Relaxed crystal structures

Nd5Ge3C (P63/mcm), relaxed in r2SCAN:
{"group": "P6_3/mcm", "cell": {"a": 8.811, "c": 6.826}, "sites": [["Nd", "4d", "1/3", "2/3", 0], ["Nd", "6g", 0.2217, 0, 0.25], ["Ge", "6g", 0.5878, 0, 0.25], ["C", "2b", 0, 0, 0]]}

Nd5Ge3C (P-31m), relaxed in r2SCAN:
{"group": "P-31m", "cell": {"a": 8.925, "c": 6.785}, "sites": [["Nd", "2c", "1/3", "2/3", 0], ["Nd", "2d", "1/3", "2/3", 0.5], ["Nd", "6k", 0.2531, 0, 0.2561], ["Ge", "6k", 0.6098, 0, 0.2537], ["C", "2e", 0, 0, 0.0939]]}

Nd5Ge3C (C2/m), relaxed in r2SCAN:
{"group": "C2/m", "cell": {"a": 8.942, "b": 15.299, "c": 6.818, "beta": 90.42}, "sites": [["Nd", "4g", 0, 0.1591, 0], ["Nd", "4h", 0, 0.1802, 0.5], ["Nd", "4i", 0.2422, 0, 0.2909], ["Nd", "8j", 0.122, 0.379, 0.2253], ["Ge", "4i", 0.109, 0, 0.7311], ["Ge", "8j", 0.1991, 0.3025, 0.7575], ["C", "4i", 0.4469, 0, 0.0644]]}

Nd5Ge3N (P63/mcm), relaxed in r2SCAN:
{"group": "P6_3/mcm", "cell": {"a": 8.769, "c": 6.686}, "sites": [["Nd", "4d", "1/3", "2/3", 0], ["Nd", "6g", 0.2227, 0, 0.25], ["Ge", "6g", 0.5957, 0, 0.25], ["N", "2b", 0, 0, 0]]}

Nd5Ge3O (P63/mcm), relaxed in r2SCAN:
{"group": "P6_3/mcm", "cell": {"a": 8.783, "c": 6.553}, "sites": [["Nd", "4d", "1/3", "2/3", 0], ["Nd", "6g", 0.2298, 0, 0.25], ["Ge", "6g", 0.6022, 0, 0.25], ["O", "2b", 0, 0, 0]]}
